Relaxed structures from a DFT study of these cases:
- RuO4 adsorbed on a full inhibitor layer of pivalic acid (bound by tBuCOOH → C5H9O2* + ½ H2; 3.9 per nm²) on bare TiN(100)
- the reaction RuO4 → RuO3* + O* at a full inhibitor layer of pivalic acid (bound by tBuCOOH → C5H9O2* + ½ H2; 3.9 per nm²) on bare TiN(100)
- the reaction [C5H8O2]H* + RuO4 → [C5H8O2]ORuO2(OH)* at a full inhibitor layer of pivalic acid (bound by tBuCOOH → C5H9O2* + ½ H2; 3.9 per nm²) on bare TiN(100)
- RuO4 adsorbed on a full inhibitor layer of pivalic acid (bound by tBuCOOH → C5H9O2* + ½ H2; 3.9 per nm²), less one molecule per cell, on bare TiN(100)

They can include metastable forms and reference structures, such as a clean host or a free molecule. Learned potentials proposed many of the starting structures, and made any amorphous part.

A slab (C30H54N80O16RuTi80), relaxed in r2SCAN+rVV10 with the first 80 atoms held:
261
Lattice="13.3585 0 0 0 13.3585 0 0 0 25" pbc="T T F"
N 0 0 6
N 6.679 0 6
Ti 4.676 0.668 6
Ti 11.355 0.668 6
N 2.672 1.336 6
N 9.351 1.336 6
Ti 0.668 2.004 6
Ti 7.347 2.004 6
N 5.343 2.672 6
N 12.023 2.672 6
Ti 3.34 3.34 6
Ti 10.019 3.34 6
N 1.336 4.008 6
N 8.015 4.008 6
Ti 6.011 4.676 6
Ti 12.691 4.676 6
N 4.008 5.343 6
N 10.687 5.343 6
Ti 2.004 6.011 6
Ti 8.683 6.011 6
N 0 6.679 6
N 6.679 6.679 6
Ti 4.676 7.347 6
Ti 11.355 7.347 6
N 2.672 8.015 6
N 9.351 8.015 6
Ti 0.668 8.683 6
Ti 7.347 8.683 6
N 5.343 9.351 6
N 12.023 9.351 6
Ti 3.34 10.019 6
Ti 10.019 10.019 6
N 1.336 10.687 6
N 8.015 10.687 6
Ti 6.011 11.355 6
Ti 12.691 11.355 6
N 4.008 12.023 6
N 10.687 12.023 6
Ti 2.004 12.691 6
Ti 8.683 12.691 6
Ti 0 0 8.112
Ti 6.679 0 8.112
N 4.676 0.668 8.112
N 11.355 0.668 8.112
Ti 2.672 1.336 8.112
Ti 9.351 1.336 8.112
N 0.668 2.004 8.112
N 7.347 2.004 8.112
Ti 5.343 2.672 8.112
Ti 12.023 2.672 8.112
N 3.34 3.34 8.112
N 10.019 3.34 8.112
Ti 1.336 4.008 8.112
Ti 8.015 4.008 8.112
N 6.011 4.676 8.112
N 12.691 4.676 8.112
Ti 4.008 5.343 8.112
Ti 10.687 5.343 8.112
N 2.004 6.011 8.112
N 8.683 6.011 8.112
Ti 0 6.679 8.112
Ti 6.679 6.679 8.112
N 4.676 7.347 8.112
N 11.355 7.347 8.112
Ti 2.672 8.015 8.112
Ti 9.351 8.015 8.112
N 0.668 8.683 8.112
N 7.347 8.683 8.112
Ti 5.343 9.351 8.112
Ti 12.023 9.351 8.112
N 3.34 10.019 8.112
N 10.019 10.019 8.112
Ti 1.336 10.687 8.112
Ti 8.015 10.687 8.112
N 6.011 11.355 8.112
N 12.691 11.355 8.112
Ti 4.008 12.023 8.112
Ti 10.687 12.023 8.112
N 2.004 12.691 8.112
N 8.683 12.691 8.112
N 0.002 0.003 10.227
Ti 4.685 0.687 10.226
Ti 11.336 0.651 10.206
Ti 0.705 2.029 10.21
Ti 7.354 2.009 10.246
N 12.024 2.676 10.228
Ti 3.335 3.365 10.241
Ti 9.996 3.354 10.215
N 1.337 4.011 10.223
Ti 6.01 4.674 10.246
Ti 12.716 4.707 10.208
N 4.013 5.34 10.227
N 10.684 5.349 10.249
Ti 8.663 6.001 10.229
N 0 6.683 10.227
Ti 4.655 7.326 10.243
Ti 11.384 7.347 10.219
N 2.672 8.012 10.229
N 9.355 8.019 10.249
Ti 0.679 8.657 10.241
Ti 7.327 8.688 10.226
Ti 3.329 9.988 10.217
Ti 10.019 10.046 10.235
Ti 6.029 11.349 10.222
Ti 12.696 11.327 10.216
N 4.011 12.015 10.242
Ti 2.005 12.685 10.219
Ti 8.674 12.691 10.218
N 6.678 0.002 10.262
N 2.682 1.336 10.258
N 9.347 1.34 10.258
N 5.347 2.675 10.278
N 8.004 4.009 10.281
Ti 1.997 6.007 10.284
N 6.672 6.681 10.283
N 5.337 9.346 10.259
N 12.023 9.348 10.268
N 1.337 10.68 10.267
N 8.019 10.685 10.259
N 10.689 12.023 10.253
N 11.399 0.691 12.242
Ti 12.015 2.665 12.207
N 3.336 3.323 12.247
Ti 9.353 8.038 12.228
Ti 3.996 12.019 12.223
Ti 0.019 13.349 12.21
N 4.691 0.63 12.305
N 0.665 1.986 12.31
N 10.036 3.32 12.279
N 12.649 4.654 12.27
Ti 10.676 5.335 12.35
N 2.021 6.018 12.276
N 8.67 6.052 12.309
N 4.675 7.345 12.258
N 11.333 7.359 12.331
N 0.661 8.686 12.262
N 7.37 8.702 12.32
N 3.333 10.027 12.345
N 5.985 11.339 12.305
N 12.687 11.381 12.287
N 8.694 12.695 12.252
Ti 2.68 1.323 12.38
Ti 9.342 1.339 12.363
N 7.357 1.997 12.393
Ti 5.363 2.627 12.412
Ti 8.035 4.018 12.423
N 6.024 4.674 12.367
Ti 6.682 6.714 12.429
Ti 5.366 9.363 12.38
Ti 12.023 9.379 12.406
N 10.025 10.027 12.378
Ti 1.318 10.7 12.398
Ti 8.017 10.696 12.387
Ti 10.692 12.029 12.358
N 2.006 12.688 12.361
Ti 6.682 13.333 12.39
Ti 1.307 3.977 12.629
Ti 4.061 5.299 12.638
Ti 2.682 8.073 12.636
Ti 13.305 6.676 12.654
Ru 1.835 5.894 14.243
H 12.687 2.471 14.344
O 10.435 5.203 14.317
O 3.788 5.262 14.343
O 2.561 7.82 14.346
O 9.749 1.112 14.375
O 2.954 1.502 14.369
O 4.952 2.506 14.402
O 1.219 3.989 14.381
O 13.3 6.57 14.395
O 5.402 9.05 14.367
O 12.37 9.505 14.407
O 1.006 10.512 14.407
O 7.917 11.043 14.398
O 10.805 12.507 14.379
O 6.865 13.019 14.401
H 0.237 0.399 14.523
O 8.409 4.265 14.454
O 6.362 7.038 14.47
C 10.703 0.359 14.735
C 3.91 2.081 14.976
C 9.4 4.857 14.966
C 5.702 7.989 14.995
C 0.036 9.953 15.006
C 7.486 12.079 14.986
H 11.106 2.958 15.064
C 12.033 2.416 15.225
C 13.094 0.181 15.479
C 11.794 0.963 15.626
H 12.942 12.468 15.557
H 8.617 7.234 15.72
H 10.387 7.151 15.879
H 12.62 2.942 15.979
H 3.366 8.823 16.128
H 0.454 0.503 16.234
H 8.505 0.862 16.318
H 5.242 5.756 16.341
C 9.439 6.844 16.326
H 1.641 2.512 16.394
C 9.388 5.304 16.419
H 3.647 6.481 16.422
H 12.991 7.67 16.418
H 1.358 8.026 16.424
H 9.83 11.774 16.363
C 3.793 2.184 16.493
C 5.276 7.914 16.467
C 0.093 9.799 16.529
C 7.703 12.196 16.493
H 2.806 0.246 16.638
H 2.582 3.983 16.588
H 7.239 5.08 16.604
H 11.55 5.129 16.589
H 4.587 9.995 16.59
H 4.568 0.17 16.665
H 6.808 0.778 16.733
H 5.017 3.932 16.726
H 11.303 9.511 16.702
H 8.85 10.362 16.676
H 2.137 10.532 16.655
H 5.937 2.444 16.778
C 4.666 6.554 16.798
C 0.395 8.323 16.84
C 4.232 8.986 16.767
C 7.772 0.307 16.898
C 2.517 2.935 16.882
H 7.255 8.785 16.936
H 11.819 11.182 16.929
C 8.954 11.424 16.9
H 5.561 12.011 16.856
C 3.706 0.741 17.005
H 6.452 10.499 16.952
C 11.319 0.911 17.087
C 4.999 2.904 17.077
C 8.147 4.784 17.128
C 10.656 4.847 17.147
C 12.084 10.143 17.122
C 1.177 10.683 17.143
H 0.924 11.74 17.073
H 10.396 1.474 17.22
H 8.16 3.692 17.165
C 6.495 11.556 17.177
H 10.659 3.768 17.306
H 9.364 7.277 17.325
C 6.538 8.069 17.336
H 7.047 7.114 17.429
H 11.147 13.246 17.422
H 12.089 1.356 17.722
H 3.925 8.9 17.813
H 4.655 6.422 17.883
H 0.422 8.201 17.926
H 8.015 0.381 17.961
H 2.396 2.88 17.967
H 9.122 11.537 17.974
H 3.697 0.733 18.097
H 10.689 5.33 18.127
H 4.936 2.908 18.168
H 8.11 5.161 18.153
H 12.115 9.994 18.205
H 1.283 10.433 18.201
H 6.242 8.4 18.334
H 6.582 11.678 18.26

A slab (C30H54N80O16RuTi80), relaxed in r2SCAN+rVV10 with the first 80 atoms held:
261
Lattice="13.3585 0 0 0 13.3585 0 0 0 25" pbc="T T F"
N 0 0 6
N 6.679 0 6
Ti 4.676 0.668 6
Ti 11.355 0.668 6
N 2.672 1.336 6
N 9.351 1.336 6
Ti 0.668 2.004 6
Ti 7.347 2.004 6
N 5.343 2.672 6
N 12.023 2.672 6
Ti 3.34 3.34 6
Ti 10.019 3.34 6
N 1.336 4.008 6
N 8.015 4.008 6
Ti 6.011 4.676 6
Ti 12.691 4.676 6
N 4.008 5.343 6
N 10.687 5.343 6
Ti 2.004 6.011 6
Ti 8.683 6.011 6
N 0 6.679 6
N 6.679 6.679 6
Ti 4.676 7.347 6
Ti 11.355 7.347 6
N 2.672 8.015 6
N 9.351 8.015 6
Ti 0.668 8.683 6
Ti 7.347 8.683 6
N 5.343 9.351 6
N 12.023 9.351 6
Ti 3.34 10.019 6
Ti 10.019 10.019 6
N 1.336 10.687 6
N 8.015 10.687 6
Ti 6.011 11.355 6
Ti 12.691 11.355 6
N 4.008 12.023 6
N 10.687 12.023 6
Ti 2.004 12.691 6
Ti 8.683 12.691 6
Ti 0 0 8.112
Ti 6.679 0 8.112
N 4.676 0.668 8.112
N 11.355 0.668 8.112
Ti 2.672 1.336 8.112
Ti 9.351 1.336 8.112
N 0.668 2.004 8.112
N 7.347 2.004 8.112
Ti 5.343 2.672 8.112
Ti 12.023 2.672 8.112
N 3.34 3.34 8.112
N 10.019 3.34 8.112
Ti 1.336 4.008 8.112
Ti 8.015 4.008 8.112
N 6.011 4.676 8.112
N 12.691 4.676 8.112
Ti 4.008 5.343 8.112
Ti 10.687 5.343 8.112
N 2.004 6.011 8.112
N 8.683 6.011 8.112
Ti 0 6.679 8.112
Ti 6.679 6.679 8.112
N 4.676 7.347 8.112
N 11.355 7.347 8.112
Ti 2.672 8.015 8.112
Ti 9.351 8.015 8.112
N 0.668 8.683 8.112
N 7.347 8.683 8.112
Ti 5.343 9.351 8.112
Ti 12.023 9.351 8.112
N 3.34 10.019 8.112
N 10.019 10.019 8.112
Ti 1.336 10.687 8.112
Ti 8.015 10.687 8.112
N 6.011 11.355 8.112
N 12.691 11.355 8.112
Ti 4.008 12.023 8.112
Ti 10.687 12.023 8.112
N 2.004 12.691 8.112
N 8.683 12.691 8.112
N 0 0.001 10.23
Ti 4.69 0.677 10.235
Ti 11.335 0.664 10.216
Ti 0.692 2.007 10.218
N 12.022 2.671 10.233
Ti 3.358 3.314 10.214
Ti 10.001 3.349 10.226
N 1.337 4.01 10.236
Ti 6.028 4.661 10.243
Ti 12.664 4.682 10.219
N 4.013 5.339 10.239
Ti 2 6.009 10.224
Ti 8.673 5.996 10.231
N 13.357 6.685 10.24
Ti 11.357 7.35 10.223
Ti 4.702 7.354 10.203
N 2.668 8.013 10.233
N 9.349 8.019 10.243
Ti 0.648 8.71 10.216
Ti 7.335 8.688 10.22
Ti 3.334 10.013 10.227
Ti 10.029 10.045 10.229
Ti 6.022 11.345 10.228
Ti 12.692 11.341 10.215
N 4.012 12.021 10.244
Ti 2.007 12.686 10.228
Ti 8.673 12.694 10.22
N 2.681 1.327 10.252
N 9.345 1.34 10.266
Ti 7.349 2.002 10.254
N 5.353 2.669 10.273
N 8.013 4.003 10.277
N 10.679 5.349 10.257
N 6.683 6.675 10.263
N 5.338 9.353 10.257
N 12.014 9.352 10.255
N 1.337 10.691 10.264
N 8.02 10.686 10.251
N 10.687 12.028 10.259
N 6.679 13.356 10.278
Ti 0.024 0.005 12.214
Ti 12.04 2.682 12.233
Ti 1.334 4.018 12.225
Ti 3.998 5.342 12.227
Ti 13.352 6.673 12.235
Ti 2.661 8.013 12.215
Ti 9.361 8.028 12.227
Ti 3.987 12.006 12.233
N 4.691 0.629 12.312
N 11.399 0.693 12.255
N 0.678 2.011 12.344
N 10.039 3.324 12.289
N 3.323 3.369 12.289
N 8.669 6.05 12.308
N 4.641 7.329 12.262
N 0.676 8.658 12.306
N 7.366 8.691 12.306
N 5.98 11.328 12.308
N 12.686 11.388 12.278
N 8.69 12.692 12.258
Ti 2.672 1.345 12.37
Ti 9.346 1.341 12.381
N 7.353 1.994 12.399
Ti 5.346 2.66 12.403
Ti 8.024 4.018 12.418
N 6.003 4.675 12.366
N 12.696 4.678 12.366
Ti 10.692 5.345 12.381
N 2 6.012 12.373
Ti 6.679 6.69 12.381
N 11.356 7.353 12.351
Ti 5.347 9.342 12.373
Ti 12.023 9.368 12.382
N 3.324 10.008 12.358
N 10.024 10.027 12.363
Ti 1.319 10.679 12.4
Ti 8.018 10.676 12.366
Ti 10.688 12.032 12.371
N 2.003 12.686 12.368
Ti 6.686 13.325 12.421
O 7.898 10.931 14.341
O 9.719 1.121 14.392
O 2.954 1.506 14.355
H 12.788 2.244 14.428
O 4.951 2.523 14.413
O 8.391 4.239 14.422
O 10.392 5.24 14.37
O 6.35 6.933 14.399
O 5.324 8.919 14.387
O 12.301 9.541 14.374
O 0.963 10.506 14.425
O 10.769 12.51 14.385
O 6.888 12.924 14.463
C 10.648 0.349 14.781
H 3.207 6.399 14.809
C 5.545 7.781 14.895
H 0.103 13.355 14.855
C 3.955 1.986 14.976
H 11.241 2.944 15.038
C 9.358 4.827 14.986
C 13.326 9.961 14.994
C 7.451 11.921 14.996
C 12.099 2.32 15.284
H 4.558 5.321 15.278
C 3.898 6.125 15.617
H 3.167 8.809 15.699
C 12.91 0.018 15.807
C 11.685 0.919 15.751
H 8.11 6.939 15.92
H 1.202 7.871 15.858
H 12.635 12.353 16.045
H 12.674 2.83 16.062
H 9.855 7.217 16.097
C 4.714 7.343 16.098
H 12.838 7.564 16.114
H 4.747 13.21 16.222
H 3.285 5.754 16.443
H 9.769 11.62 16.411
H 2.989 13.241 16.402
C 3.919 1.847 16.483
O 0.566 5.108 16.517
C 9.273 5.158 16.467
C 8.995 6.677 16.5
C 0.341 8.126 16.478
C 3.772 8.452 16.533
C 0.037 9.639 16.478
H 8.91 10.09 16.45
C 7.601 11.823 16.51
H 0.246 0.387 16.563
H 1.749 1.965 16.553
H 7.225 4.443 16.58
H 11.422 5.4 16.648
H 11.246 9.355 16.623
H 6.52 9.947 16.585
C 3.921 0.332 16.749
H 8.256 0.528 16.663
H 6.049 2.256 16.674
H 2.571 3.516 16.738
H 2.076 10.388 16.673
H 5.468 11.357 16.747
C 8.911 11.107 16.842
H 4.321 9.306 16.929
C 2.616 2.456 16.992
H 5.008 3.632 17.024
H 6.265 6.116 16.994
C 6.442 10.947 17.013
H 6.57 0.284 17.086
C 11.045 1.012 17.144
H 10.156 1.643 17.12
C 5.106 2.55 17.13
H 8.42 3.29 17.141
C 8.161 4.352 17.125
C 10.603 4.911 17.174
C 12.05 9.837 17.176
C 1.127 10.427 17.199
C 7.56 13.205 17.153
H 10.831 3.848 17.256
C 5.592 6.92 17.274
H 3.109 8.078 17.314
H 11.805 10.893 17.293
H 0.846 11.475 17.306
H 10.755 0.025 17.511
H 8.845 6.993 17.535
H 0.546 7.811 17.5
H 6.186 7.757 17.647
H 4.03 0.14 17.819
H 11.763 1.451 17.841
H 9.035 11.061 17.927
H 2.559 2.369 18.078
H 4.948 6.568 18.083
H 6.496 10.869 18.102
H 5.136 2.322 18.197
H 8.015 4.682 18.156
Ru 0.641 4.948 18.227
H 10.557 5.318 18.185
H 12.102 9.39 18.172
H 1.265 10.015 18.201
H 7.828 13.128 18.209
O 0.101 3.379 18.644
O 2.259 5.203 18.719
O 13.004 6.115 18.974

A slab (C30H54N80O16RuTi80), relaxed in r2SCAN+rVV10 with the first 80 atoms held:
261
Lattice="13.3585 0 0 0 13.3585 0 0 0 25" pbc="T T F"
N 0 0 6
N 6.679 0 6
Ti 4.676 0.668 6
Ti 11.355 0.668 6
N 2.672 1.336 6
N 9.351 1.336 6
Ti 0.668 2.004 6
Ti 7.347 2.004 6
N 5.343 2.672 6
N 12.023 2.672 6
Ti 3.34 3.34 6
Ti 10.019 3.34 6
N 1.336 4.008 6
N 8.015 4.008 6
Ti 6.011 4.676 6
Ti 12.691 4.676 6
N 4.008 5.343 6
N 10.687 5.343 6
Ti 2.004 6.011 6
Ti 8.683 6.011 6
N 0 6.679 6
N 6.679 6.679 6
Ti 4.676 7.347 6
Ti 11.355 7.347 6
N 2.672 8.015 6
N 9.351 8.015 6
Ti 0.668 8.683 6
Ti 7.347 8.683 6
N 5.343 9.351 6
N 12.023 9.351 6
Ti 3.34 10.019 6
Ti 10.019 10.019 6
N 1.336 10.687 6
N 8.015 10.687 6
Ti 6.011 11.355 6
Ti 12.691 11.355 6
N 4.008 12.023 6
N 10.687 12.023 6
Ti 2.004 12.691 6
Ti 8.683 12.691 6
Ti 0 0 8.112
Ti 6.679 0 8.112
N 4.676 0.668 8.112
N 11.355 0.668 8.112
Ti 2.672 1.336 8.112
Ti 9.351 1.336 8.112
N 0.668 2.004 8.112
N 7.347 2.004 8.112
Ti 5.343 2.672 8.112
Ti 12.023 2.672 8.112
N 3.34 3.34 8.112
N 10.019 3.34 8.112
Ti 1.336 4.008 8.112
Ti 8.015 4.008 8.112
N 6.011 4.676 8.112
N 12.691 4.676 8.112
Ti 4.008 5.343 8.112
Ti 10.687 5.343 8.112
N 2.004 6.011 8.112
N 8.683 6.011 8.112
Ti 0 6.679 8.112
Ti 6.679 6.679 8.112
N 4.676 7.347 8.112
N 11.355 7.347 8.112
Ti 2.672 8.015 8.112
Ti 9.351 8.015 8.112
N 0.668 8.683 8.112
N 7.347 8.683 8.112
Ti 5.343 9.351 8.112
Ti 12.023 9.351 8.112
N 3.34 10.019 8.112
N 10.019 10.019 8.112
Ti 1.336 10.687 8.112
Ti 8.015 10.687 8.112
N 6.011 11.355 8.112
N 12.691 11.355 8.112
Ti 4.008 12.023 8.112
Ti 10.687 12.023 8.112
N 2.004 12.691 8.112
N 8.683 12.691 8.112
N 0 0.001 10.231
Ti 4.69 0.677 10.235
Ti 11.337 0.664 10.22
Ti 0.691 2.005 10.222
N 12.022 2.671 10.23
Ti 3.357 3.31 10.216
Ti 10 3.35 10.227
N 1.336 4.009 10.237
Ti 6.028 4.662 10.242
Ti 12.664 4.68 10.219
N 4.012 5.338 10.235
Ti 1.998 6.01 10.22
Ti 8.672 5.997 10.231
N 13.356 6.684 10.24
Ti 4.7 7.354 10.201
Ti 11.358 7.351 10.223
N 2.667 8.013 10.231
N 9.35 8.02 10.243
Ti 0.649 8.709 10.217
Ti 7.335 8.686 10.218
Ti 3.333 10.012 10.227
Ti 10.033 10.046 10.23
N 8.022 10.685 10.244
Ti 6.023 11.346 10.225
Ti 12.693 11.343 10.22
N 4.012 12.02 10.243
Ti 2.006 12.688 10.231
Ti 8.675 12.696 10.219
N 2.681 1.326 10.257
N 9.345 1.341 10.266
Ti 7.348 2.002 10.254
N 5.353 2.669 10.272
N 8.012 4.003 10.277
N 10.679 5.349 10.257
N 6.682 6.675 10.263
N 5.338 9.354 10.254
N 12.016 9.353 10.258
N 1.338 10.691 10.265
N 10.688 12.029 10.263
N 6.68 13.356 10.279
Ti 0.026 0.005 12.221
Ti 12.036 2.685 12.233
Ti 1.333 4.018 12.227
Ti 3.996 5.34 12.219
Ti 13.351 6.672 12.236
Ti 2.662 8.008 12.217
Ti 9.361 8.027 12.227
Ti 3.987 12.007 12.231
N 4.693 0.626 12.307
N 11.396 0.694 12.26
N 0.681 2.011 12.348
N 10.035 3.328 12.29
N 3.323 3.366 12.299
N 8.665 6.052 12.307
N 4.641 7.331 12.255
N 0.679 8.656 12.308
N 7.365 8.689 12.304
Ti 8.027 10.673 12.348
N 5.983 11.326 12.302
N 12.686 11.387 12.285
N 8.69 12.694 12.255
Ti 2.677 1.346 12.383
Ti 9.339 1.345 12.381
N 7.353 1.993 12.4
Ti 5.351 2.658 12.405
Ti 8.023 4.025 12.42
N 6.001 4.677 12.365
N 12.695 4.679 12.365
Ti 10.691 5.347 12.379
N 1.999 6.008 12.362
Ti 6.671 6.696 12.382
N 11.357 7.354 12.353
Ti 5.344 9.347 12.367
Ti 12.027 9.368 12.388
N 3.325 10.008 12.357
N 10.027 10.027 12.365
Ti 1.325 10.675 12.401
Ti 10.688 12.037 12.382
N 2.006 12.687 12.369
Ti 6.689 13.317 12.425
H 12.729 2.356 14.328
O 7.914 10.904 14.317
O 9.682 1.127 14.391
O 2.993 1.47 14.387
O 4.983 2.503 14.402
O 8.383 4.258 14.432
O 10.382 5.262 14.364
O 6.29 6.948 14.399
O 5.304 8.956 14.392
O 12.324 9.542 14.386
O 0.979 10.52 14.43
O 10.743 12.521 14.41
O 6.843 12.864 14.463
H 0.137 0.209 14.663
C 10.631 0.374 14.768
H 3.806 5.803 14.834
H 2.891 7.341 14.769
C 5.51 7.813 14.901
C 4.001 1.958 14.988
H 11.152 2.99 14.952
C 9.352 4.85 14.989
C 13.328 10.009 15.005
C 7.353 11.822 14.981
C 12.04 2.408 15.186
C 3.461 6.666 15.419
C 12.972 0.147 15.629
C 11.709 0.991 15.666
H 12.761 12.46 15.826
H 12.612 2.95 15.944
H 8.015 6.899 15.941
H 9.747 7.274 16.054
C 4.646 7.388 16.085
H 2.775 6.289 16.181
H 12.943 7.691 16.223
H 3.626 9.295 16.233
H 1.306 8.109 16.27
H 0.32 0.521 16.369
O 0.495 5.219 16.407
H 5.695 5.535 16.43
H 7.188 9.455 16.4
H 5.193 11.145 16.425
H 6.095 1.351 16.54
C 3.992 1.938 16.501
H 2.203 3.176 16.503
C 9.282 5.191 16.468
C 8.931 6.694 16.492
C 13.335 9.822 16.517
H 8.834 10.071 16.538
C 7.31 11.624 16.491
H 3.554 13.143 16.54
H 3.719 4.097 16.586
H 11.419 5.533 16.616
H 11.207 9.407 16.639
H 7.265 4.44 16.656
C 0.328 8.335 16.695
H 1.996 10.6 16.725
H 7.985 0.323 16.783
H 2.17 0.826 16.825
H 9.266 12.461 16.84
H 5.55 12.837 16.779
H 5.809 3.043 16.867
C 3.213 3.191 16.917
C 4.127 8.576 16.882
C 7.804 10.227 16.863
C 3.234 0.71 17.016
C 5.419 2.043 17.038
C 5.359 6.401 16.998
H 11.612 11.095 16.956
C 5.87 11.819 16.956
C 11.184 1.063 17.109
C 11.942 10.065 17.102
C 8.233 12.673 17.117
H 10.231 1.594 17.152
H 8.499 3.296 17.157
H 10.906 3.956 17.23
C 8.22 4.352 17.162
C 10.63 5.008 17.152
C 1.03 10.675 17.22
H 0.752 11.727 17.255
H 4.944 9.086 17.395
H 11.045 0.067 17.53
H 6.228 6.858 17.475
H 8.802 7.017 17.528
H 3.419 8.223 17.634
H 11.91 1.599 17.725
H 4.67 6.068 17.776
H 0.354 8.1 17.76
H 7.759 10.106 17.948
H 3.137 3.225 18.005
H 5.791 11.613 18.026
H 3.377 0.618 18.094
H 5.429 1.849 18.113
Ru 0.676 5.09 18.116
H 8.106 4.674 18.199
H 10.577 5.411 18.164
H 11.964 9.858 18.174
H 1.142 10.326 18.248
H 8.157 12.633 18.206
O 2.252 5.63 18.517
O 0.425 3.456 18.559
O 12.903 6.077 18.925
